Relaxed structures from a DFT study of a Si vacancy near the interface of SiO2 on Si(001) (model 3)

They can include metastable forms and reference structures, such as a clean host or a free molecule. Learned potentials proposed many of the starting structures, and made any amorphous part.

A periodic cell (H6O69Si132, charge -1, net moment 1 μB), relaxed in HSE06:
207
Lattice="10.8886 0 0 0 10.8886 0 0.5359 0.1607 30.0152" pbc="T T T"
O 2.29 8.661 0.046
O 8.384 2.613 0.24
H 2.092 2.856 0.455
Si 3.676 9.435 0.579
Si 4.565 3.959 0.678
Si 7.459 1.351 0.778
Si 1.425 1.595 0.815
Si 7.425 7.524 0.841
Si 9.353 3.823 0.854
Si 5.374 8.185 1.817
Si 8.162 5.547 1.931
Si 2.968 5.164 1.99
Si 10.413 8.769 1.987
Si 2.766 0.131 2.054
Si 5.843 2.607 2.11
Si 8.585 10.533 2.086
Si 10.799 2.634 2.219
Si 9.598 6.878 3.245
Si 4.135 6.785 3.257
Si 6.773 9.522 3.257
Si 1.335 9.622 3.338
Si 4.233 1.408 3.377
Si 1.419 4.048 3.358
Si 6.963 4.168 3.435
Si 9.516 1.266 3.556
Si 0.106 5.533 4.65
Si 2.752 8.18 4.603
Si 8.162 8.155 4.636
Si 5.559 0.027 4.726
Si 2.821 2.742 4.728
Si 5.496 5.488 4.708
Si 8.247 2.769 4.808
Si 0.096 10.91 4.848
Si 1.452 6.848 6.048
Si 4.142 9.524 6.006
Si 1.471 1.392 6.128
Si 6.867 1.404 6.118
Si 4.155 4.13 6.077
Si 9.665 4.14 6.063
Si 6.873 6.825 6.079
Si 9.543 9.507 6.054
Si 5.507 2.767 7.442
Si 10.992 2.769 7.449
Si 2.801 5.492 7.43
Si 8.26 5.46 7.412
Si 5.502 8.198 7.412
Si 10.94 8.172 7.4
Si 2.819 10.88 7.422
Si 8.239 10.908 7.437
Si 4.154 1.387 8.77
Si 9.611 1.387 8.794
Si 1.463 4.115 8.801
Si 6.902 4.108 8.786
Si 4.166 6.842 8.803
Si 9.616 6.809 8.778
Si 1.42 9.533 8.762
Si 6.857 9.563 8.786
Si 5.503 0.06 10.137
Si 2.825 2.745 10.147
Si 5.55 5.472 10.142
Si 10.977 5.454 10.141
Si 2.782 8.201 10.149
Si 8.234 8.172 10.097
Si 10.975 10.898 10.139
Si 8.243 2.744 10.164
Si 1.469 1.369 11.487
Si 6.838 1.411 11.526
Si 4.205 4.103 11.507
Si 9.626 4.105 11.514
Si 1.454 6.793 11.501
Si 6.912 6.83 11.504
Si 9.58 9.516 11.459
Si 4.136 9.605 11.491
Si 11.009 2.723 12.823
Si 10.912 8.114 12.806
Si 5.528 8.238 12.779
Si 8.178 10.856 12.787
Si 2.868 5.466 12.859
Si 8.272 5.468 12.887
Si 2.803 10.941 12.917
Si 5.52 2.789 12.957
Si 9.563 1.329 14.045
Si 1.386 9.46 14.106
Si 1.516 4.066 14.181
Si 4.239 6.907 14.172
Si 6.837 9.534 14.221
Si 4.158 1.42 14.347
Si 6.925 4.175 14.313
Si 9.613 6.806 14.294
Si 10.835 10.764 15.371
Si 8.333 2.688 15.497
Si 11.058 5.399 15.539
Si 2.775 8.19 15.486
Si 5.722 5.775 15.62
Si 8.199 8.192 15.61
Si 5.538 10.913 15.644
Si 2.997 2.989 15.708
O 1 0.856 16.152
Si 10.068 3.659 16.739
Si 4.17 4.64 16.817
Si 1.747 6.568 16.836
Si 7.221 1.164 16.891
Si 3.97 9.634 16.865
Si 9.339 9.756 16.861
Si 0.784 2.034 17.236
O 2.296 2.629 17.201
Si 6.867 7.131 17.237
O 2.967 5.617 17.378
O 8.3 10.918 17.397
H 3.065 10.562 17.596
O 4.966 4.013 18.092
H 9.656 4.058 18.096
O 1.017 7.209 18.142
O 6.702 2.008 18.191
O 9.937 8.991 18.185
Si 5.341 8.537 18.364
O 11.203 1.326 18.608
Si 6.249 3.412 18.85
O 7.496 4.458 18.888
O 9.512 6.437 18.913
Si 10.569 7.675 18.899
Si 7.941 6.017 19.115
O 5.953 9.811 19.225
O 4.747 7.514 19.513
Si 10.897 1.241 20.181
O 5.762 3.137 20.349
O 11.013 8.112 20.389
O 9.299 1.153 20.496
O 4.648 0.779 20.744
O 7.715 6.294 20.715
Si 5.624 10.386 20.708
O 0.663 10.746 20.731
O 0.625 2.561 20.845
O 3.217 2.911 21.109
Si 4.556 7.649 21.12
Si 4.7 2.32 21.24
Si 10.896 9.4 21.354
O 7.012 10.861 21.358
O 1.569 4.924 21.537
O 3.05 7.192 21.474
O 4.88 9.191 21.519
Si 8.571 0.211 21.607
O 9.316 9.665 21.594
Si 1.763 3.306 21.703
O 5.535 6.695 21.965
Si 7.02 6.107 22.174
Si 2.376 6.041 22.385
O 6.966 4.554 22.647
O 5.271 2.466 22.746
O 0.739 9.112 22.751
O 8.763 0.899 23.04
O 1.546 2.794 23.215
O 3.523 5.202 23.154
O 7.732 6.961 23.353
O 1.478 6.732 23.522
Si 6.231 3.456 23.599
H 1.936 3.255 23.962
Si 0.68 8.058 23.971
O 10.074 7.593 24.251
O 7.271 2.538 24.416
Si 8.184 1.207 24.506
O 5.336 4.244 24.688
Si 3.98 5.106 24.694
Si 8.608 7.161 24.706
O 7.326 10.809 25.016
H 3.294 10.275 25.064
O 4.226 6.578 25.277
O 1.292 8.745 25.284
O 9.464 1.51 25.435
O 2.762 4.353 25.447
O 8.647 5.736 25.488
O 8.086 8.356 25.68
O 5.597 8.779 25.695
Si 7.006 9.534 25.972
Si 2.454 9.584 26.047
O 0.78 2.907 26.28
Si 4.653 7.66 26.398
Si 10.216 2.266 26.645
Si 2.071 3.741 26.778
O 3.342 8.481 26.877
O 9.279 3.545 27.021
Si 8.929 5.135 26.974
O 1.816 10.711 27.013
O 3.141 2.732 27.438
O 5.332 4.152 27.432
O 6.937 10.116 27.484
O 10.168 5.989 27.57
O 5.384 6.828 27.585
O 10.487 1.094 27.748
O 5.427 1.421 27.667
O 1.69 4.949 27.785
O 7.603 5.378 27.845
Si 4.647 2.797 28.018
Si 6.029 5.441 28.151
Si 0.848 0.171 28.269
Si 6.137 0.207 28.51
Si 11.375 5.681 28.609
O 11.368 9.61 28.901
O 1.015 7.043 29.288
O 4.993 10.258 29.293
O 1.571 1.033 29.409
H 7.697 7.363 29.417
O 7.217 0.859 29.511
O 4.626 2.963 29.619
O 10.819 4.605 29.668
O 5.772 5.29 29.74
Si 1.196 8.543 29.93

A periodic cell (H6O69Si132, charge -2), relaxed in HSE06:
207
Lattice="10.8886 0 0 0 10.8886 0 0.5359 0.1607 30.0152" pbc="T T T"
O 2.278 8.705 0.003
O 8.392 2.617 0.249
H 2.086 2.858 0.467
Si 3.668 9.436 0.579
Si 4.468 4.039 0.723
Si 7.444 1.374 0.798
Si 1.414 1.604 0.834
Si 9.361 3.826 0.863
Si 7.417 7.522 0.891
Si 2.755 5.352 1.754
Si 5.343 8.165 1.835
Si 8.164 5.536 1.949
Si 10.418 8.752 1.992
Si 2.763 0.131 2.058
Si 5.803 2.645 2.088
Si 8.58 10.54 2.08
Si 10.819 2.666 2.245
Si 4.08 6.705 3.204
Si 9.617 6.86 3.249
Si 6.774 9.509 3.245
Si 1.506 4.085 3.309
Si 1.344 9.605 3.338
Si 4.237 1.41 3.378
Si 6.951 4.159 3.442
Si 9.522 1.272 3.546
Si 0.138 5.5 4.631
Si 8.167 8.142 4.625
Si 2.774 8.151 4.578
Si 2.813 2.742 4.718
Si 5.48 5.498 4.691
Si 5.562 10.906 4.718
Si 8.247 2.763 4.807
Si 0.099 10.906 4.838
Si 1.458 6.841 6.033
Si 4.145 9.508 5.991
Si 9.546 9.499 6.042
Si 1.481 1.383 6.121
Si 6.869 1.395 6.113
Si 4.162 4.119 6.066
Si 9.678 4.133 6.051
Si 6.873 6.811 6.068
Si 5.511 2.76 7.436
Si 10.998 2.757 7.44
Si 2.805 5.484 7.418
Si 8.269 5.453 7.401
Si 5.508 8.19 7.403
Si 10.946 8.163 7.388
Si 2.823 10.864 7.412
Si 8.243 10.898 7.429
Si 4.158 1.376 8.759
Si 9.615 1.377 8.786
Si 1.467 4.107 8.791
Si 6.909 4.101 8.777
Si 4.171 6.832 8.794
Si 9.62 6.802 8.769
Si 1.425 9.522 8.756
Si 6.861 9.554 8.779
Si 2.83 2.736 10.137
Si 10.982 5.446 10.133
Si 5.557 5.465 10.133
Si 2.787 8.191 10.143
Si 8.239 8.164 10.089
Si 5.508 10.941 10.13
Si 10.98 10.889 10.131
Si 8.248 2.736 10.156
Si 1.473 1.362 11.479
Si 6.843 1.403 11.52
Si 4.21 4.095 11.497
Si 9.631 4.098 11.507
Si 1.458 6.785 11.497
Si 6.917 6.823 11.498
Si 9.584 9.508 11.452
Si 4.14 9.597 11.484
Si 11.014 2.717 12.816
Si 10.917 8.107 12.801
Si 5.532 8.232 12.773
Si 8.184 10.849 12.782
Si 2.873 5.457 12.852
Si 8.277 5.461 12.881
Si 2.807 10.935 12.91
Si 5.524 2.783 12.951
Si 9.57 1.324 14.041
Si 1.389 9.455 14.101
Si 1.52 4.06 14.176
Si 4.241 6.901 14.167
Si 6.841 9.529 14.215
Si 4.161 1.415 14.341
Si 6.928 4.169 14.307
Si 9.616 6.799 14.289
Si 10.837 10.758 15.368
Si 8.337 2.683 15.491
Si 11.062 5.394 15.535
Si 2.777 8.184 15.482
Si 5.725 5.77 15.616
Si 8.199 8.184 15.606
Si 5.542 10.909 15.638
Si 3 2.984 15.703
O 0.998 0.839 16.171
Si 10.071 3.654 16.733
Si 4.173 4.635 16.812
Si 1.749 6.562 16.833
Si 7.226 1.159 16.885
Si 3.973 9.631 16.858
Si 9.339 9.749 16.853
Si 0.787 2.031 17.238
O 2.3 2.623 17.198
Si 6.865 7.128 17.237
O 2.969 5.612 17.378
O 8.303 10.913 17.397
H 3.071 10.558 17.594
O 4.968 4.008 18.09
H 9.66 4.053 18.092
O 1.019 7.201 18.143
O 6.707 2.005 18.187
O 9.941 8.987 18.181
Si 5.339 8.537 18.361
O 11.213 1.341 18.623
Si 6.253 3.408 18.845
O 7.499 4.456 18.887
O 9.512 6.436 18.916
Si 10.57 7.673 18.896
Si 7.94 6.017 19.114
O 5.951 9.811 19.226
O 4.737 7.519 19.513
Si 10.899 1.246 20.192
O 5.768 3.133 20.345
O 11.014 8.112 20.386
O 9.3 1.159 20.499
O 4.643 0.782 20.741
O 7.713 6.293 20.715
Si 5.62 10.389 20.705
O 0.66 10.746 20.736
O 0.627 2.56 20.87
O 3.219 2.921 21.099
Si 4.551 7.654 21.12
Si 4.7 2.324 21.237
Si 10.889 9.398 21.354
O 7.008 10.871 21.353
O 3.046 7.196 21.48
O 4.875 9.196 21.519
Si 8.568 0.213 21.606
O 1.57 4.925 21.555
O 9.306 9.664 21.578
Si 1.772 3.308 21.717
O 5.534 6.702 21.96
Si 7.017 6.113 22.176
Si 2.377 6.047 22.401
O 6.958 4.56 22.648
O 5.267 2.472 22.742
O 0.721 9.11 22.754
O 8.767 0.891 23.041
O 1.579 2.788 23.227
O 3.529 5.215 23.166
O 7.73 6.972 23.349
O 1.474 6.741 23.53
Si 6.226 3.459 23.601
H 1.944 3.261 23.98
Si 0.67 8.063 23.983
O 10.065 7.59 24.26
O 7.274 2.538 24.401
Si 8.183 1.206 24.507
O 5.332 4.239 24.692
Si 3.978 5.106 24.712
Si 8.595 7.165 24.715
O 7.316 10.812 25.005
H 3.276 10.291 25.081
O 4.228 6.576 25.294
O 1.282 8.758 25.287
O 9.463 1.509 25.431
O 2.75 4.351 25.442
O 8.619 5.738 25.485
O 8.075 8.368 25.678
O 5.587 8.786 25.697
Si 6.993 9.547 25.979
Si 2.441 9.595 26.066
O 0.769 2.912 26.281
Si 4.65 7.666 26.415
Si 10.206 2.27 26.651
Si 2.062 3.744 26.786
O 3.331 8.485 26.877
O 9.255 3.543 27.005
Si 8.912 5.136 26.975
O 1.797 10.714 27.03
O 3.138 2.74 27.435
O 5.313 4.182 27.441
O 10.165 5.983 27.54
O 6.925 10.145 27.479
O 5.389 6.85 27.599
O 10.472 1.1 27.75
O 5.421 1.452 27.692
O 1.68 4.958 27.775
O 7.593 5.388 27.847
Si 4.635 2.829 28.049
Si 6.021 5.456 28.183
Si 0.831 0.18 28.293
Si 6.134 0.232 28.526
Si 11.364 5.692 28.602
O 11.339 9.628 28.922
O 0.985 7.078 29.231
O 4.998 10.268 29.299
O 1.555 1.056 29.415
H 7.761 7.401 29.444
O 7.226 0.873 29.513
O 4.597 3.015 29.636
O 10.792 4.62 29.651
O 5.782 5.31 29.763
Si 1.193 8.545 29.933

A periodic cell (H12O138Si265, charge +2), relaxed in HSE06:
415
Lattice="10.8886 10.8886 0 -10.8886 10.8886 0 0.5359 0.1607 30.0152" pbc="T T T"
O -8.069 8.164 0.165
O -2.512 2.735 0.313
O -2.581 13.584 0.271
Si -1.796 9.048 0.545
Si -6.95 9.285 0.638
Si 4.349 14.966 0.633
Si 1.661 17.967 0.615
Si -3.459 7.307 0.746
Si -9.577 12.128 0.728
Si 1.213 12.113 0.685
Si -6.609 15.133 0.66
O -0.325 8.362 0.833
Si -3.663 12.446 0.776
Si 7.281 12.484 0.756
Si -1.449 14.637 0.836
Si -3.382 18.239 0.796
Si -1.723 19.981 0.764
Si -1.421 3.795 0.933
Si 4.379 9.686 0.981
O 1.615 6.674 1.522
Si -5.3 8.171 1.942
Si 2.819 16.289 1.872
Si -2.552 5.519 2.033
Si -2.55 10.786 2.039
Si -8.044 10.885 1.995
Si 2.75 10.925 2.046
Si 5.672 13.644 2.04
Si -5.277 13.698 2.036
Si -2.544 16.372 2.002
Si 0.106 19.08 1.986
Si 2.724 5.53 2.053
Si 0.481 7.738 2.11
Si 5.685 8.117 2.071
Si 8.309 10.845 2.084
Si 0.12 2.615 2.196
Si 0.058 13.482 2.178
Si -6.655 6.74 3.272
Si -6.642 12.253 3.333
Si 1.498 14.95 3.329
Si 1.524 4.033 3.436
Si -3.91 4.137 3.413
Si 4.259 6.745 3.393
Si 1.544 9.419 3.402
Si -9.421 9.544 3.367
Si -4 9.527 3.383
Si 4.25 12.27 3.36
Si -3.901 15.008 3.4
Si -1.15 17.656 3.39
Si -1.135 6.699 3.472
Si 6.908 9.587 3.476
Si -1.233 12.089 3.49
Si 9.655 12.155 3.507
Si -8.021 8.129 4.65
Si -5.324 5.45 4.736
Si -2.571 8.146 4.702
Si -5.318 10.894 4.743
Si -2.573 13.57 4.741
Si 2.857 13.613 4.717
Si -2.564 19.027 4.728
Si -2.583 2.717 4.766
Si 0.176 5.352 4.842
Si 2.932 8.128 4.774
Si 0.169 10.769 4.785
Si 5.542 10.915 4.803
Si -7.987 13.568 4.755
Si -5.27 16.309 4.779
Si 0.179 16.294 4.75
Si 0.155 21.723 4.82
Si -3.936 6.799 6.083
Si 1.541 6.77 6.125
Si -6.686 9.498 6.054
Si -1.232 9.465 6.125
Si 4.227 9.514 6.148
Si -9.374 12.227 6.122
Si -3.953 12.245 6.105
Si 1.512 12.209 6.077
Si 6.936 12.27 6.13
Si -1.197 14.925 6.088
Si -6.65 14.953 6.114
Si 4.225 14.965 6.091
Si -3.923 17.691 6.118
Si 1.537 17.677 6.073
Si -1.231 20.376 6.133
Si -1.211 4.017 6.163
Si -5.31 8.165 7.435
Si -2.558 16.296 7.441
Si 0.154 19.01 7.447
Si 0.154 2.671 7.506
Si -2.586 5.42 7.451
Si 2.89 5.422 7.491
Si 0.147 8.121 7.464
Si 5.602 8.16 7.485
Si -8.025 10.849 7.45
Si -2.582 10.876 7.456
Si 2.85 10.875 7.472
Si 8.301 10.879 7.472
Si -5.292 13.601 7.47
Si 0.152 13.566 7.453
Si 5.577 13.623 7.471
Si 2.873 16.325 7.461
Si 1.518 4.052 8.831
Si -1.212 6.762 8.807
Si 4.24 6.799 8.848
Si -3.962 9.529 8.807
Si 1.486 9.505 8.817
Si 6.938 9.534 8.838
Si -6.673 12.238 8.786
Si -1.223 12.229 8.831
Si 4.213 12.253 8.799
Si 1.514 14.94 8.8
Si -3.923 14.96 8.818
Si 6.95 14.968 8.828
Si -1.2 17.65 8.798
Si 4.236 17.692 8.822
Si 1.492 20.387 8.808
Si 9.662 12.218 8.858
Si -2.591 8.136 10.124
Si -2.577 19.017 10.131
Si 0.148 5.407 10.169
Si 2.852 8.167 10.19
Si -5.328 10.912 10.157
Si 0.138 10.861 10.183
Si 5.556 10.918 10.167
Si -7.999 13.589 10.179
Si -2.583 13.602 10.197
Si 2.88 13.603 10.176
Si 8.296 13.604 10.204
Si -5.271 16.321 10.185
Si 0.152 16.289 10.158
Si 5.602 16.331 10.182
Si 2.854 19.05 10.181
Si 0.145 21.735 10.189
Si -1.208 4.076 11.549
Si -3.921 6.803 11.532
Si 1.508 6.758 11.527
Si -1.256 9.482 11.491
Si -6.692 9.575 11.517
Si 4.196 9.576 11.526
Si -9.362 12.223 11.518
Si 1.525 12.228 11.516
Si -4.005 12.276 11.545
Si -6.632 14.961 11.537
Si -1.205 14.964 11.545
Si 4.248 14.967 11.537
Si 1.51 17.64 11.518
Si -3.914 17.687 11.536
Si -1.249 20.361 11.499
Si 6.881 12.276 11.554
Si 0.079 8.081 12.834
Si -5.309 8.211 12.809
Si 5.584 8.208 12.812
Si -2.667 10.831 12.8
Si 8.224 10.827 12.803
Si 0.082 18.959 12.834
Si 0.178 2.695 12.854
Si -2.564 5.444 12.917
Si 2.918 5.434 12.893
Si -8.03 10.911 12.946
Si 2.855 10.913 12.948
Si 0.176 13.585 12.854
Si -2.559 16.328 12.921
Si 2.911 16.322 12.894
Si -5.319 13.654 12.989
Si 5.563 13.656 12.987
Si 1.441 9.429 14.13
Si -1.284 12.192 14.053
Si 9.604 12.194 14.054
Si 1.437 20.317 14.122
Si 1.566 4.041 14.222
Si 4.282 6.882 14.201
Si -4.002 9.521 14.237
Si 6.888 9.517 14.242
Si 1.56 14.93 14.224
Si 4.274 17.774 14.192
Si -1.227 6.786 14.321
Si -3.917 15.043 14.34
Si 6.966 15.044 14.333
Si -1.225 17.67 14.326
Si -6.689 12.295 14.374
Si 4.197 12.294 14.375
Si -0.003 10.748 15.377
Si 10.885 10.748 15.375
Si 2.827 8.171 15.526
Si -2.5 13.555 15.509
Si 8.383 13.559 15.507
Si 2.815 19.058 15.515
Si 0.222 5.39 15.571
Si -5.134 5.759 15.635
Si -2.637 8.191 15.628
Si 8.253 8.185 15.631
Si 0.218 16.273 15.581
Si 5.763 5.759 15.652
Si -5.3 10.903 15.656
Si 5.588 10.902 15.66
Si 3.038 2.963 15.762
Si 3.033 13.851 15.756
O 1.054 0.879 16.098
O 1.058 11.773 16.089
Si -0.781 3.653 16.752
Si -0.78 14.533 16.764
Si 4.204 15.519 16.847
Si 4.212 4.627 16.865
Si 1.789 6.56 16.883
Si -6.889 9.647 16.857
Si 4.015 9.643 16.884
Si -1.494 9.756 16.886
Si 9.394 9.756 16.881
Si -3.619 12.042 16.9
Si 7.268 12.044 16.901
Si 1.784 17.451 16.885
Si 0.807 2.012 17.227
O 2.325 2.598 17.248
Si -4.003 7.144 17.231
Si 0.814 12.895 17.231
O 2.33 13.486 17.246
Si 6.902 7.143 17.253
O 3.007 5.604 17.419
O -2.546 10.907 17.413
O 8.345 10.91 17.409
O 3.005 16.495 17.412
H -7.799 10.584 17.568
H 3.099 10.583 17.585
H -1.195 4.041 18.112
O -5.876 14.901 18.14
H -1.199 14.921 18.123
O 5.01 14.896 18.114
O 1.058 7.202 18.188
O -0.902 8.994 18.21
O -4.132 12.903 18.187
O 6.753 12.895 18.196
O 1.063 18.099 18.192
O -0.902 19.885 18.205
Si -5.542 8.554 18.364
Si 5.388 8.571 18.393
O 0.263 1.242 18.544
O 0.287 12.108 18.542
O -3.344 4.463 18.881
O -1.349 6.445 18.932
Si -0.285 7.677 18.933
Si -4.574 14.299 18.866
Si 6.305 14.3 18.854
O -3.338 15.356 18.902
O -1.338 17.339 18.948
Si -0.281 18.576 18.936
Si -2.925 6.032 19.078
Si -2.911 16.921 19.116
O -4.937 9.825 19.234
O 6.002 9.846 19.258
O -6.188 7.543 19.495
O 4.773 7.56 19.54
Si 0.005 1.268 20.131
Si -0.006 12.12 20.123
O 0.132 8.126 20.432
O -5.033 13.995 20.37
O 5.827 14.023 20.358
O 0.13 19.045 20.43
O -1.595 12.05 20.485
O 9.315 12.116 20.546
O 0.651 2.639 20.656
O -3.229 6.358 20.656
Si -5.277 10.402 20.713
Si 5.651 10.437 20.729
O -10.216 10.805 20.74
O 0.666 10.773 20.739
O 0.619 13.487 20.678
O -3.189 17.231 20.702
O -6.247 11.688 20.765
O 4.649 11.701 20.75
O 3.251 2.987 20.955
O 3.217 13.87 20.955
Si -6.397 7.684 21.096
Si 4.566 7.713 21.141
Si -6.185 13.245 21.202
Si 4.679 13.259 21.187
O 1.603 4.997 21.372
Si 0.012 9.434 21.371
O -3.886 10.865 21.367
O 7.021 10.947 21.404
O 1.534 15.846 21.412
Si 0.021 20.351 21.371
Si 1.786 3.376 21.516
O 3.039 7.309 21.486
O -6.034 9.209 21.518
Si 1.75 14.228 21.545
O 2.976 18.151 21.459
O 4.922 9.242 21.553
O -1.567 9.699 21.629
O 9.332 9.74 21.639
Si -2.329 11.125 21.604
Si 8.584 11.17 21.647
O -5.435 6.694 21.93
O 5.522 6.734 21.993
Si -3.933 6.154 22.093
Si -3.878 17.029 22.153
Si 2.327 6.108 22.291
Si 2.27 16.971 22.305
O -3.939 4.611 22.601
O -3.926 15.472 22.615
O -5.73 13.461 22.746
O 5.146 13.475 22.729
O 0.734 9.167 22.786
O 0.751 20.082 22.778
O 1.544 2.861 23.029
O -2.176 11.838 23.04
O 1.538 13.68 23.046
O 3.472 5.294 23.097
O 8.753 11.844 23.113
O 3.411 16.158 23.116
O -3.219 7.043 23.257
O -3.146 17.861 23.34
O 1.33 6.703 23.411
O 1.289 17.606 23.415
Si 6.142 14.451 23.539
Si -4.712 14.418 23.564
H 2.074 3.248 23.727
H 1.991 14.094 23.783
Si 0.638 8.057 23.941
Si 0.643 18.982 23.947
O -0.888 7.693 24.265
O -0.88 18.686 24.318
O -3.724 13.462 24.403
O 7.15 13.512 24.386
Si -2.851 12.107 24.467
Si 8.01 12.16 24.493
Si 3.929 5.164 24.621
Si -2.379 7.277 24.598
O 5.31 15.303 24.636
Si 3.868 16.017 24.642
O -5.553 15.287 24.651
Si -2.328 18.147 24.699
O -3.766 10.819 24.89
O 7.121 10.883 24.96
O 2.758 4.224 25.272
O 4.015 6.599 25.341
O 1.309 8.598 25.291
O 2.74 15.063 25.316
O 3.973 17.465 25.336
O 1.369 19.545 25.261
O -2.328 5.813 25.391
O -1.649 12.343 25.519
O -2.984 8.387 25.614
O 7.893 8.425 25.622
O 9.163 12.523 25.603
O -2.213 16.772 25.558
O -5.489 8.816 25.706
O 5.377 8.879 25.744
H 2.772 10.596 25.825
Si -4.065 9.581 25.89
Si 6.826 9.597 25.911
H -8.068 10.631 25.883
O 0.801 2.565 26.05
O 0.666 13.637 26.088
Si -6.396 7.662 26.407
Si 4.494 7.695 26.432
Si 2.084 9.448 26.423
Si -8.753 9.454 26.428
Si 2.04 3.518 26.504
Si -0.658 2.178 26.626
Si -0.805 13.17 26.605
Si 1.962 14.45 26.586
Si -2.146 5.292 26.869
O -1.609 14.535 26.973
Si -1.967 16.119 27.015
O -7.664 8.416 27.065
O 3.195 8.425 27.078
O -1.17 3.789 27.153
O -7.792 13.562 27.346
O 1.376 4.696 27.426
O -4.04 10.219 27.386
O 6.889 10.209 27.425
O 2.971 13.437 27.354
O 5.048 15.025 27.394
O -5.533 6.815 27.508
O 5.354 6.877 27.543
O 1.041 9.988 27.539
O -5.612 15.076 27.456
O 1.586 15.671 27.564
O 1.083 20.851 27.556
O -3.482 5.119 27.678
O -0.971 6.088 27.677
O -0.741 16.922 27.737
O -0.558 12.142 27.836
O 5.286 12.329 27.758
O -5.582 12.378 27.843
O -0.505 1.185 27.874
O -3.325 16.306 27.872
Si 4.414 13.668 28.027
Si -0.053 4.826 28.096
Si -6.356 13.77 28.068
Si 5.843 16.27 28.056
Si -4.908 16.387 28.128
Si 0.044 10.801 28.518
Si -4.774 11.13 28.507
Si 6.231 11.229 28.477
Si 11.027 10.736 28.6
Si 0.556 16.402 28.564
O -1.143 9.811 29.032
O 9.902 9.73 29.19
O -5.795 10.173 29.32
O 7.338 12.009 29.337
O 1.376 17.578 29.309
H -3.249 7.077 29.37
H 7.659 7.312 29.399
O 5.342 10.347 29.535
O -3.688 11.805 29.484
O -0.036 4.48 29.62
O 4.325 13.968 29.616
O -6.603 14.139 29.624
O 0.016 15.31 29.616
H 2.37 2.283 29.702
O 5.679 5.448 29.728
H 2.369 13.125 29.697
O 5.697 16.183 29.663
O -9.972 11.208 29.923
O 0.812 11.216 29.883
